Relaxed structures: Pm-3m TmIn3(100) on Pna21 ZnSiN2(010)

5 cells of TmIn3(100) on 4 of ZnSiN2(010), with [02-1] along [001]; the film is strained by +2.7% and −1.4% in the plane and −0.4% along its normal. The learned potential PET-MAD placed the film on the substrate, for up to three pairs of terminations. DFT then relaxed up to 6 Å on each side of the interface, with the rest of the substrate held and the rest of the film rigid, and the same atoms of each slab alone.

The interface (45 In, 96 N, 48 Si, 15 Tm and 48 Zn atoms), relaxed in r2SCAN+rVV10:
252
Lattice="10.0373 0 0 0 10.4577 0 0 0 44.8" pbc="T T F"
N 3.021 2.119 6.81
N 8.04 2.119 6.81
N 3.021 7.348 6.81
N 8.04 7.348 6.81
Zn 4.898 2.077 7.103
Zn 9.916 2.077 7.103
Zn 4.898 7.306 7.103
Zn 9.916 7.306 7.103
N 0.799 0.33 7.209
N 5.818 0.33 7.209
N 0.799 5.558 7.209
N 5.818 5.558 7.209
Si 2.425 0.675 7.316
Si 7.443 0.675 7.316
Si 2.425 5.904 7.316
Si 7.443 5.904 7.316
N 3.295 4.924 8.4
N 8.314 4.924 8.4
N 3.295 10.153 8.4
N 8.314 10.153 8.4
Zn 2.499 3.094 8.492
Zn 7.518 3.094 8.492
Zn 2.499 8.322 8.492
Zn 7.518 8.322 8.492
Si 0.018 4.845 8.564
Si 5.037 4.845 8.564
Si 0.018 10.074 8.564
Si 5.037 10.074 8.564
N 0.479 3.181 8.739
N 5.498 3.181 8.739
N 0.479 8.41 8.739
N 5.498 8.41 8.739
N 0.472 0.561 9.98
N 5.491 0.561 9.98
N 0.472 5.79 9.98
N 5.491 5.79 9.98
Si 5.011 2.239 10.137
Si 10.029 2.239 10.137
Si 5.011 7.468 10.137
Si 10.029 7.468 10.137
Zn 2.509 0.447 10.181
Zn 7.527 0.447 10.181
Zn 2.509 5.676 10.181
Zn 7.527 5.676 10.181
N 3.272 2.33 10.284
N 8.29 2.33 10.284
N 3.272 7.559 10.284
N 8.29 7.559 10.284
N 0.766 2.91 11.535
N 5.785 2.91 11.535
N 0.766 8.138 11.535
N 5.785 8.138 11.535
Si 2.505 2.994 11.689
Si 7.523 2.994 11.689
Zn 0 4.793 11.697
Zn 5.018 4.793 11.697
Si 2.505 8.223 11.689
Si 7.523 8.223 11.689
Zn 0 10.021 11.697
Zn 5.018 10.021 11.697
N 2.985 4.665 11.86
N 8.004 4.665 11.86
N 2.985 9.894 11.86
N 8.004 9.894 11.86
N 2.985 2.051 13.086
N 8.004 2.051 13.086
N 2.985 7.28 13.086
N 8.004 7.28 13.086
Si 2.506 0.38 13.253
Si 7.525 0.38 13.253
Zn 0 2.178 13.257
Zn 5.019 2.178 13.257
Si 2.506 5.609 13.253
Si 7.525 5.609 13.253
Zn 0 7.407 13.257
Zn 5.019 7.407 13.257
N 0.771 0.291 13.417
N 5.789 0.291 13.417
N 0.771 5.52 13.417
N 5.789 5.52 13.417
N 3.28 4.938 14.651
N 8.299 4.938 14.651
N 3.28 10.166 14.651
N 8.299 10.166 14.651
Zn 2.51 3.051 14.811
Zn 7.528 3.051 14.811
Si 5.015 4.849 14.815
Si 10.034 4.849 14.815
Zn 2.51 8.28 14.811
Zn 7.528 8.28 14.811
Si 5.015 10.078 14.815
Si 10.034 10.078 14.815
N 0.476 3.178 14.982
N 5.495 3.178 14.982
N 0.476 8.407 14.982
N 5.495 8.407 14.982
N 0.476 0.563 16.208
N 5.495 0.563 16.208
N 0.476 5.792 16.208
N 5.495 5.792 16.208
Zn 2.51 0.436 16.379
Zn 7.528 0.436 16.379
Si 5.015 2.235 16.375
Si 10.034 2.235 16.375
Zn 2.51 5.665 16.379
Zn 7.528 5.665 16.379
Si 5.015 7.463 16.375
Si 10.034 7.463 16.375
N 3.28 2.323 16.539
N 8.299 2.323 16.539
N 3.28 7.552 16.539
N 8.299 7.552 16.539
N 0.771 2.906 17.773
N 5.789 2.906 17.773
N 0.771 8.134 17.773
N 5.789 8.134 17.773
Si 2.506 2.994 17.937
Si 7.525 2.994 17.937
Zn 0 4.792 17.933
Zn 5.019 4.792 17.933
Si 2.506 8.223 17.937
Si 7.525 8.223 17.937
Zn 0 10.021 17.933
Zn 5.019 10.021 17.933
N 2.985 4.665 18.105
N 8.004 4.665 18.105
N 2.985 9.894 18.105
N 8.004 9.894 18.105
N 2.996 2.04 19.322
N 8 2.051 19.326
N 2.991 7.281 19.332
N 7.994 7.292 19.337
Si 2.501 0.373 19.5
Si 7.511 0.379 19.488
Zn 5.025 2.173 19.508
Zn 10.034 2.19 19.486
Si 2.512 5.611 19.505
Si 7.527 5.618 19.506
Zn 5.019 7.397 19.505
Zn 10.025 7.42 19.5
N 0.762 0.298 19.64
N 0.774 5.552 19.644
N 5.774 0.271 19.659
N 5.79 5.517 19.678
N 3.287 4.943 20.914
N 8.309 4.987 20.915
N 3.25 10.131 20.901
N 8.281 10.161 20.877
Zn 2.549 3.049 21.027
Zn 7.549 3.103 21.025
Zn 2.457 8.255 21.045
Si 10.016 10.083 21.03
Si 5.025 4.84 21.086
Si 0.012 4.909 21.058
Zn 7.502 8.282 21.072
Si 4.986 10.045 21.051
N 0.519 3.232 21.161
N 5.526 3.172 21.228
N 0.425 8.413 21.226
N 5.463 8.372 21.26
N 5.487 0.523 22.423
N 0.475 0.588 22.392
N 0.501 5.881 22.443
Zn 7.498 0.523 22.537
Si 0.043 2.264 22.52
N 5.486 5.759 22.514
Si 5.107 2.202 22.63
Zn 2.478 0.371 22.679
N 3.356 2.223 22.7
N 8.368 2.356 22.696
Zn 2.537 5.605 22.72
Zn 7.539 5.696 22.711
Si 4.968 7.422 22.653
Si 9.978 7.539 22.678
N 3.226 7.519 22.799
N 8.232 7.604 22.867
N 0.851 2.926 23.888
N 5.983 2.838 24.005
Si 2.571 2.921 24.037
N 0.671 8.364 24.011
Si 7.701 3.117 24.112
Zn 0.232 4.839 24.139
N 5.663 8.095 24.1
Si 2.398 8.284 24.108
Zn 9.716 10.264 24.106
Si 7.397 8.382 24.185
Zn 4.972 10.037 24.163
Zn 5.045 4.682 24.27
N 8.213 4.74 24.324
N 7.709 10.068 24.296
N 3.041 4.536 24.386
N 2.861 9.883 24.479
Tm 6.977 1.001 25.905
In 9.953 2.045 25.872
In 3.775 1.037 25.951
In 1.582 6.503 26.138
Tm 4.857 7.628 26.211
Tm 1.176 9.559 26.309
Tm 8.652 5.372 26.35
Tm 2.829 3.813 26.555
In 8.023 8.41 26.732
In 5.771 4.611 26.813
In 8.925 0.243 28.508
In 1.861 1.358 28.492
In 5.876 9.718 28.498
In 4.875 2.385 28.59
In 7.829 3.275 28.55
In 0.68 4.394 28.643
In 2.98 8.764 28.601
In 3.724 5.738 28.719
In -0.001 7.537 28.663
In 6.822 6.598 28.778
In 7.879 8.689 30.809
In 3.835 0.325 30.861
Tm 6.842 1.315 30.85
In 9.831 2.373 30.866
Tm 2.794 3.424 30.855
In 5.833 4.468 30.859
Tm 8.858 5.505 30.924
Tm 0.843 9.743 30.853
In 1.831 6.593 30.957
Tm 4.838 7.677 30.965
In 8.849 0.306 33.135
In 1.823 1.352 33.135
In 4.834 2.398 33.135
In 7.845 3.444 33.135
In 0.819 4.489 33.135
In 3.83 5.535 33.135
In 6.841 6.581 33.135
In 9.853 7.627 33.135
In 2.827 8.672 33.135
In 5.838 9.718 33.135
Tm 6.839 1.354 35.395
Tm 2.824 3.445 35.395
Tm 8.847 5.537 35.395
Tm 4.832 7.628 35.395
Tm 0.817 9.72 35.395
In 3.827 0.307 35.52
In 9.849 2.398 35.52
In 5.834 4.49 35.52
In 1.819 6.581 35.52
In 7.842 8.673 35.52
In 8.848 0.309 37.867
In 1.823 1.354 37.856
In 4.834 2.401 37.867
In 7.846 3.445 37.856
In 0.819 4.492 37.867
In 3.831 5.537 37.856
In 6.841 6.584 37.867
In 9.853 7.628 37.856
In 2.826 8.676 37.867
In 5.838 9.72 37.856

The strained slab of Pm-3m TmIn3(100) alone (45 In and 15 Tm atoms), relaxed in r2SCAN+rVV10:
60
Lattice="10.0373 0 0 0 10.4577 0 0 0 25.6" pbc="T T F"
In 3.792 0.35 7
In 9.814 2.441 7
In 5.799 4.533 7
In 1.784 6.625 7
In 7.807 8.716 7
Tm 6.803 1.396 7.236
Tm 2.788 3.487 7.236
Tm 8.81 5.579 7.236
Tm 4.795 7.67 7.236
Tm 0.781 9.762 7.236
In 8.811 0.35 9.385
In 1.784 1.395 9.366
In 4.796 2.441 9.385
In 7.807 3.487 9.366
In 0.781 4.533 9.385
In 3.792 5.579 9.366
In 6.803 6.624 9.385
In 9.814 7.67 9.366
In 2.788 8.716 9.385
In 5.799 9.762 9.366
In 3.792 0.349 11.681
Tm 6.804 1.395 11.665
In 9.815 2.441 11.681
Tm 2.789 3.486 11.665
In 5.8 4.532 11.681
Tm 8.811 5.578 11.665
In 1.785 6.624 11.681
Tm 4.796 7.67 11.665
In 7.807 8.715 11.681
Tm 0.781 9.761 11.665
In 8.811 0.349 13.929
In 1.785 1.395 13.929
In 4.796 2.441 13.929
In 7.808 3.486 13.929
In 0.781 4.532 13.929
In 3.793 5.578 13.929
In 6.804 6.624 13.929
In 9.815 7.669 13.929
In 2.789 8.715 13.929
In 5.8 9.761 13.929
Tm 6.802 1.397 16.189
Tm 2.787 3.488 16.189
Tm 8.809 5.58 16.189
Tm 4.794 7.671 16.189
Tm 0.779 9.763 16.189
In 3.789 0.35 16.314
In 9.812 2.441 16.314
In 5.797 4.533 16.314
In 1.782 6.624 16.314
In 7.804 8.716 16.314
In 8.811 0.352 18.661
In 1.786 1.397 18.65
In 4.796 2.444 18.661
In 7.808 3.488 18.65
In 0.781 4.535 18.661
In 3.793 5.58 18.65
In 6.803 6.627 18.661
In 9.816 7.671 18.65
In 2.788 8.718 18.661
In 5.801 9.763 18.65

The interface (45 In, 96 N, 48 Si, 15 Tm and 48 Zn atoms), relaxed in r2SCAN+rVV10:
252
Lattice="10.0373 0 0 0 10.4577 0 0 0 44.8" pbc="T T F"
N 0.751 2.886 6.811
N 5.769 2.886 6.811
N 0.751 8.115 6.811
N 5.769 8.115 6.811
Zn 4.914 4.562 7.123
Zn 9.933 4.562 7.123
Zn 4.914 9.791 7.123
Zn 9.933 9.791 7.123
N 3.003 4.673 7.196
N 8.022 4.673 7.196
N 3.003 9.901 7.196
N 8.022 9.901 7.196
Si 2.286 3.154 7.296
Si 7.305 3.154 7.296
Si 2.286 8.383 7.296
Si 7.305 8.383 7.296
N 3.003 2.047 8.383
N 8.021 2.047 8.383
N 3.003 7.276 8.383
N 8.021 7.276 8.383
Zn 5.012 2.131 8.489
Zn 10.03 2.131 8.489
Zn 5.012 7.36 8.489
Zn 10.03 7.36 8.489
Si 2.498 0.385 8.553
Si 7.516 0.385 8.553
Si 2.498 5.614 8.553
Si 7.516 5.614 8.553
N 0.764 0.284 8.728
N 5.782 0.284 8.728
N 0.764 5.513 8.728
N 5.782 5.513 8.728
N 3.273 4.958 9.976
N 8.292 4.958 9.976
N 3.273 10.187 9.976
N 8.292 10.187 9.976
Si 5.015 4.846 10.138
Si 10.034 4.846 10.138
Si 5.015 10.075 10.138
Si 10.034 10.075 10.138
Zn 2.506 3.071 10.164
Zn 7.525 3.071 10.164
Zn 2.506 8.3 10.164
Zn 7.525 8.3 10.164
N 0.473 3.169 10.285
N 5.492 3.169 10.285
N 0.473 8.397 10.285
N 5.492 8.397 10.285
N 0.478 0.561 11.528
N 5.496 0.561 11.528
N 0.478 5.79 11.528
N 5.496 5.79 11.528
Zn 2.509 0.439 11.703
Zn 7.528 0.439 11.703
Si 0 2.233 11.684
Si 5.018 2.233 11.684
Zn 2.509 5.668 11.703
Zn 7.528 5.668 11.703
Si 0 7.462 11.684
Si 5.018 7.462 11.684
N 3.28 2.323 11.851
N 8.299 2.323 11.851
N 3.28 7.552 11.851
N 8.299 7.552 11.851
N 0.771 2.906 13.085
N 5.789 2.906 13.085
N 0.771 8.134 13.085
N 5.789 8.134 13.085
Si 2.506 2.994 13.249
Si 7.525 2.994 13.249
Zn 0 4.792 13.245
Zn 5.019 4.792 13.245
Si 2.506 8.223 13.249
Si 7.525 8.223 13.249
Zn 0 10.021 13.245
Zn 5.019 10.021 13.245
N 2.985 4.665 13.416
N 8.004 4.665 13.416
N 2.985 9.894 13.416
N 8.004 9.894 13.416
N 2.985 2.051 14.642
N 8.004 2.051 14.642
N 2.985 7.28 14.642
N 8.004 7.28 14.642
Si 2.506 0.38 14.809
Si 7.525 0.38 14.809
Zn 0 2.178 14.813
Zn 5.019 2.178 14.813
Si 2.506 5.609 14.809
Si 7.525 5.609 14.809
Zn 0 7.407 14.813
Zn 5.019 7.407 14.813
N 0.771 0.291 14.973
N 5.789 0.291 14.973
N 0.771 5.52 14.973
N 5.789 5.52 14.973
N 3.28 4.938 16.207
N 8.299 4.938 16.207
N 3.28 10.166 16.207
N 8.299 10.166 16.207
Zn 2.51 3.051 16.367
Zn 7.528 3.051 16.367
Si 5.015 4.849 16.371
Si 10.034 4.849 16.371
Zn 2.51 8.28 16.367
Zn 7.528 8.28 16.367
Si 5.015 10.078 16.371
Si 10.034 10.078 16.371
N 0.476 3.178 16.539
N 5.495 3.178 16.539
N 0.476 8.407 16.539
N 5.495 8.407 16.539
N 0.476 0.563 17.764
N 5.495 0.563 17.764
N 0.476 5.792 17.764
N 5.495 5.792 17.764
Zn 2.51 0.436 17.935
Zn 7.528 0.436 17.935
Si 5.015 2.235 17.931
Si 10.034 2.235 17.931
Zn 2.51 5.665 17.935
Zn 7.528 5.665 17.935
Si 5.015 7.463 17.931
Si 10.034 7.463 17.931
N 3.28 2.323 18.095
N 8.299 2.323 18.095
N 3.28 7.552 18.095
N 8.299 7.552 18.095
N 0.773 2.92 19.325
N 5.785 2.902 19.339
N 0.778 8.142 19.317
N 5.789 8.124 19.333
Si 2.51 3.008 19.496
Si 7.522 2.993 19.504
Zn 0.007 4.794 19.494
Zn 5.031 4.789 19.503
Si 2.513 8.228 19.496
Si 7.524 8.212 19.492
Zn 5.012 10.015 19.473
Zn 10.026 10.023 19.463
N 2.983 9.904 19.642
N 7.994 9.889 19.635
N 3.003 4.676 19.673
N 8.009 4.661 19.661
N 2.987 2.081 20.898
N 7.981 2.061 20.913
N 8.02 7.25 20.875
N 2.999 7.287 20.895
Si 2.487 0.408 21.017
Si 7.499 0.383 21.013
Zn 0.013 7.369 20.99
Zn 5.029 7.355 21.034
N 0.747 0.369 21.136
Zn 5.018 2.188 21.089
Zn 10.015 2.242 21.069
Si 2.532 5.616 21.074
Si 7.539 5.578 21.071
N 5.766 0.296 21.192
N 0.794 5.501 21.228
N 5.806 5.47 21.266
N 8.279 10.139 22.381
N 3.243 10.159 22.398
N 8.324 4.897 22.462
N 3.312 4.976 22.505
Si 10.016 10.138 22.515
Zn 2.461 3.092 22.639
Zn 7.575 8.243 22.592
N 0.53 8.494 22.603
Si 4.97 10.045 22.566
Si 5.046 4.822 22.693
Si 0.025 4.885 22.666
Zn 2.576 8.291 22.669
N 5.561 8.386 22.706
Zn 7.537 2.998 22.77
N 5.494 3.146 22.911
N 0.432 3.2 22.852
N 0.453 0.547 23.915
Zn 7.324 0.334 24.006
N 5.328 0.477 23.997
N 0.555 5.95 23.964
Si 0.035 7.606 23.959
Zn 2.462 0.462 24.13
N 5.617 5.754 24.085
Si 5.138 7.45 24.122
Si 4.83 2.135 24.19
Si 9.973 2.175 24.214
Zn 7.701 5.637 24.204
Zn 2.545 5.869 24.172
N 3.134 2.329 24.329
N 8.389 7.483 24.324
N 3.469 7.712 24.412
N 8.242 2.095 24.496
In 7.131 8.624 25.78
In 0.91 9.595 25.877
Tm 4.011 9.146 26.079
Tm 2.1 2.863 26.18
In 8.826 3.904 26.154
Tm 5.798 5.093 26.286
Tm 9.777 6.697 26.36
Tm 8.149 0.997 26.506
In 5.189 2.003 26.794
In 2.859 5.926 26.754
In 3.019 0.766 28.52
In 1.936 8.107 28.547
In 9.039 9.122 28.456
In 0.138 1.766 28.588
In 7.818 6.142 28.591
In 4.936 7.149 28.555
In 6.016 10.175 28.557
In 7.153 3.05 28.688
In 3.972 3.925 28.737
In 0.818 4.849 28.665
Tm 8.035 0.774 30.82
In 5.016 1.845 30.812
In 2.953 6.066 30.815
Tm 9.971 7.091 30.846
In 0.987 10.203 30.836
Tm 1.974 2.874 30.923
In 9.007 3.948 30.93
Tm 5.983 5.037 30.924
In 6.984 8.146 30.871
Tm 3.986 9.196 30.851
In 2.979 0.81 33.118
In 10.005 1.856 33.118
In 6.994 2.901 33.118
In 3.983 3.947 33.118
In 0.972 4.993 33.118
In 7.998 6.039 33.118
In 4.987 7.085 33.118
In 1.976 8.13 33.118
In 9.002 9.176 33.118
In 5.99 10.222 33.118
Tm 7.996 0.808 35.378
Tm 1.973 2.9 35.378
Tm 5.988 4.991 35.378
Tm 10.003 7.082 35.378
Tm 3.981 9.174 35.378
In 4.983 1.855 35.504
In 8.998 3.947 35.504
In 2.976 6.038 35.504
In 6.991 8.13 35.504
In 0.968 10.221 35.504
In 2.98 0.808 37.839
In 10.005 1.852 37.85
In 6.995 2.9 37.839
In 3.982 3.944 37.85
In 0.972 4.991 37.839
In 7.997 6.035 37.85
In 4.987 7.083 37.839
In 1.975 8.127 37.85
In 9.002 9.174 37.839
In 5.99 10.219 37.85

The interface (45 In, 96 N, 48 Si, 15 Tm and 48 Zn atoms), relaxed in r2SCAN+rVV10:
252
Lattice="10.0373 0 0 0 10.4577 0 0 0 44.8" pbc="T T F"
N 3.021 2.119 6.75
N 8.04 2.119 6.75
N 3.021 7.348 6.75
N 8.04 7.348 6.75
Zn 4.898 2.077 7.043
Zn 9.916 2.077 7.043
Zn 4.898 7.306 7.043
Zn 9.916 7.306 7.043
N 0.799 0.33 7.149
N 5.818 0.33 7.149
N 0.799 5.558 7.149
N 5.818 5.558 7.149
Si 2.425 0.675 7.256
Si 7.443 0.675 7.256
Si 2.425 5.904 7.256
Si 7.443 5.904 7.256
N 3.295 4.924 8.341
N 8.314 4.924 8.341
N 3.295 10.153 8.341
N 8.314 10.153 8.341
Zn 2.499 3.094 8.432
Zn 7.518 3.094 8.432
Zn 2.499 8.322 8.432
Zn 7.518 8.322 8.432
Si 0.018 4.845 8.504
Si 5.037 4.845 8.504
Si 0.018 10.074 8.504
Si 5.037 10.074 8.504
N 0.479 3.181 8.68
N 5.498 3.181 8.68
N 0.479 8.41 8.68
N 5.498 8.41 8.68
N 0.472 0.561 9.921
N 5.491 0.561 9.921
N 0.472 5.79 9.921
N 5.491 5.79 9.921
Zn 2.509 0.447 10.121
Zn 7.527 0.447 10.121
Si 5.011 2.239 10.077
Si 10.029 2.239 10.077
Zn 2.509 5.676 10.121
Zn 7.527 5.676 10.121
Si 5.011 7.468 10.077
Si 10.029 7.468 10.077
N 3.272 2.33 10.225
N 8.29 2.33 10.225
N 3.272 7.559 10.225
N 8.29 7.559 10.225
N 0.766 2.91 11.475
N 5.785 2.91 11.475
N 0.766 8.138 11.475
N 5.785 8.138 11.475
Si 2.505 2.994 11.629
Si 7.523 2.994 11.629
Zn 0 4.793 11.637
Zn 5.018 4.793 11.637
Si 2.505 8.223 11.629
Si 7.523 8.223 11.629
Zn 0 10.021 11.637
Zn 5.018 10.021 11.637
N 2.985 4.665 11.8
N 8.004 4.665 11.8
N 2.985 9.894 11.8
N 8.004 9.894 11.8
N 2.985 2.051 13.026
N 8.004 2.051 13.026
N 2.985 7.28 13.026
N 8.004 7.28 13.026
Si 2.506 0.38 13.193
Si 7.525 0.38 13.193
Zn 0 2.178 13.197
Zn 5.019 2.178 13.197
Si 2.506 5.609 13.193
Si 7.525 5.609 13.193
Zn 0 7.407 13.197
Zn 5.019 7.407 13.197
N 0.771 0.291 13.357
N 5.789 0.291 13.357
N 0.771 5.52 13.357
N 5.789 5.52 13.357
N 3.28 4.938 14.591
N 8.299 4.938 14.591
N 3.28 10.166 14.591
N 8.299 10.166 14.591
Zn 2.51 3.051 14.751
Zn 7.528 3.051 14.751
Si 5.015 4.849 14.755
Si 10.034 4.849 14.755
Zn 2.51 8.28 14.751
Zn 7.528 8.28 14.751
Si 5.015 10.078 14.755
Si 10.034 10.078 14.755
N 0.476 3.178 14.922
N 5.495 3.178 14.922
N 0.476 8.407 14.922
N 5.495 8.407 14.922
N 0.476 0.563 16.148
N 5.495 0.563 16.148
N 0.476 5.792 16.148
N 5.495 5.792 16.148
Zn 2.51 0.436 16.319
Zn 7.528 0.436 16.319
Si 5.015 2.235 16.315
Si 10.034 2.235 16.315
Zn 2.51 5.665 16.319
Zn 7.528 5.665 16.319
Si 5.015 7.463 16.315
Si 10.034 7.463 16.315
N 3.28 2.323 16.479
N 8.299 2.323 16.479
N 3.28 7.552 16.479
N 8.299 7.552 16.479
N 0.771 2.906 17.713
N 5.789 2.906 17.713
N 0.771 8.134 17.713
N 5.789 8.134 17.713
Si 2.506 2.994 17.877
Si 7.525 2.994 17.877
Zn 0 4.792 17.873
Zn 5.019 4.792 17.873
Si 2.506 8.223 17.877
Si 7.525 8.223 17.877
Zn 0 10.021 17.873
Zn 5.019 10.021 17.873
N 2.985 4.665 18.045
N 8.004 4.665 18.045
N 2.985 9.894 18.045
N 8.004 9.894 18.045
N 2.986 2.05 19.272
N 8.009 2.054 19.271
N 2.989 7.279 19.269
N 8.005 7.281 19.273
Si 2.508 0.38 19.442
Si 7.526 0.382 19.432
Zn 0.005 2.183 19.448
Zn 5.017 2.178 19.431
Si 2.508 5.606 19.435
Si 7.528 5.609 19.443
Zn 5.022 7.407 19.44
Zn 10.033 7.399 19.429
N 0.772 0.297 19.596
N 5.788 0.295 19.602
N 0.771 5.515 19.608
N 5.792 5.524 19.598
N 3.291 4.93 20.823
N 8.305 10.165 20.822
N 8.296 4.944 20.852
N 3.272 10.167 20.851
Zn 2.525 3.045 20.994
Zn 7.523 3.064 20.984
Si 5.026 4.849 20.997
Si 10.031 4.845 21.006
Zn 2.496 8.287 20.973
Zn 7.541 8.279 20.998
Si 0.002 10.075 20.988
Si 5.008 10.079 20.996
N 5.484 3.17 21.144
N 0.458 8.393 21.143
N 0.498 3.18 21.19
N 5.51 8.413 21.162
N 0.508 0.566 22.387
N 5.481 0.562 22.397
N 0.469 5.783 22.408
N 5.528 5.799 22.39
Zn 7.506 0.476 22.507
Zn 2.501 5.676 22.516
Zn 2.514 0.414 22.647
Si 0.028 2.227 22.578
Si 5.021 2.238 22.561
Zn 7.538 5.662 22.645
Si 5.051 7.462 22.551
Si 10.027 7.457 22.561
N 3.283 2.292 22.748
N 8.335 2.319 22.695
N 3.314 7.53 22.678
N 8.294 7.552 22.762
N 5.803 2.947 23.895
N 0.775 8.167 23.892
N 5.824 8.188 23.947
N 0.821 2.912 23.999
Si 7.497 2.996 24.046
Si 2.466 8.206 24.012
Zn 9.986 9.946 24.004
Si 2.554 3.126 24.068
Zn 5.027 4.778 24.104
Zn 9.981 4.793 24.121
Si 7.562 8.399 24.096
Zn 4.932 10.043 24.094
N 3.046 4.747 24.179
N 8.038 10.043 24.18
N 8.016 4.603 24.316
N 2.962 9.809 24.334
In 7.788 1.023 25.885
In 2.639 6.132 25.86
In 5.331 7.442 26.047
In 0.68 2.193 26.217
In 7.038 5.045 26.253
In 3.885 2.835 26.449
In 2.075 9.898 26.377
In 8.688 8.049 26.48
In 5.117 0.038 26.747
In -0.001 5.377 26.767
Tm 10.029 0.054 28.603
In 8.977 3.162 28.64
In 4.926 5.281 28.619
In 0.993 7.428 28.687
In 7.056 9.388 28.688
In 3.007 1.126 28.845
Tm 6.035 2.199 28.8
Tm 1.986 4.212 28.835
Tm 3.987 8.412 28.811
Tm 7.979 6.24 28.982
In 4.992 0.064 31.036
In 7.991 1.012 30.96
In 0.919 2.14 30.99
In 3.989 3.214 31.027
In 2.969 6.335 30.996
In 5.969 7.395 31.021
In 9.043 8.409 31.002
In 1.963 9.496 30.994
In 6.989 4.2 31.053
In 0 5.256 31.056
Tm 10.001 0.052 33.259
In 2.974 1.097 33.259
Tm 5.986 2.143 33.259
In 8.997 3.189 33.259
Tm 1.971 4.235 33.259
In 4.982 5.28 33.259
Tm 7.993 6.326 33.259
In 0.967 7.372 33.259
Tm 3.978 8.418 33.259
In 6.989 9.463 33.259
In 4.977 0.05 35.586
In 7.988 1.097 35.581
In 0.962 2.141 35.586
In 3.974 3.189 35.581
In 6.984 4.233 35.586
In 9.996 5.281 35.581
In 2.969 6.324 35.586
In 5.981 7.372 35.581
In 8.992 8.416 35.586
In 1.966 9.464 35.581
Tm 9.996 0.051 37.803
Tm 5.981 2.143 37.803
Tm 1.966 4.235 37.803
Tm 7.989 6.326 37.803
Tm 3.974 8.418 37.803
In 2.971 1.097 37.949
In 8.993 3.188 37.949
In 4.978 5.28 37.949
In 0.963 7.372 37.949
In 6.986 9.463 37.949

The strained slab of Pm-3m TmIn3(100) alone (45 In and 15 Tm atoms), relaxed in r2SCAN+rVV10:
60
Lattice="10.0373 0 0 0 10.4577 0 0 0 25.6" pbc="T T F"
In 5.002 0.034 7.035
In 8.012 1.081 7.003
In 0.987 2.126 7.032
In 3.997 3.172 7.008
In 7.008 4.218 7.031
In 10.019 5.266 7.006
In 2.993 6.31 7.034
In 6.004 7.355 7.005
In 9.016 8.401 7.035
In 1.989 9.447 7.008
In 2.993 1.081 9.364
In 9.015 3.172 9.361
In 5.001 5.264 9.362
In 0.986 7.356 9.364
In 7.008 9.447 9.363
Tm 10.019 0.035 9.52
Tm 6.005 2.127 9.519
Tm 1.989 4.218 9.519
Tm 8.011 6.31 9.52
Tm 3.997 8.401 9.52
In 5.001 0.035 11.707
In 8.012 1.081 11.72
In 0.986 2.127 11.707
In 3.997 3.173 11.72
In 7.008 4.218 11.707
In 10.019 5.264 11.72
In 2.993 6.309 11.707
In 6.004 7.356 11.72
In 9.015 8.401 11.707
In 1.99 9.447 11.72
Tm 10.02 0.035 13.972
In 2.994 1.081 13.972
Tm 6.005 2.127 13.972
In 9.016 3.172 13.972
Tm 1.99 4.218 13.972
In 5.001 5.264 13.972
Tm 8.012 6.31 13.972
In 0.986 7.356 13.972
Tm 3.997 8.401 13.972
In 7.008 9.447 13.972
In 4.996 0.034 16.298
In 8.008 1.081 16.293
In 0.981 2.125 16.298
In 3.993 3.173 16.293
In 7.003 4.217 16.298
In 10.015 5.264 16.293
In 2.988 6.308 16.298
In 6 7.356 16.293
In 9.011 8.4 16.298
In 1.985 9.447 16.293
Tm 10.015 0.035 18.516
Tm 6 2.127 18.516
Tm 1.986 4.218 18.516
Tm 8.008 6.31 18.516
Tm 3.993 8.401 18.516
In 2.99 1.081 18.661
In 9.012 3.172 18.661
In 4.997 5.264 18.661
In 0.983 7.355 18.661
In 7.005 9.447 18.661
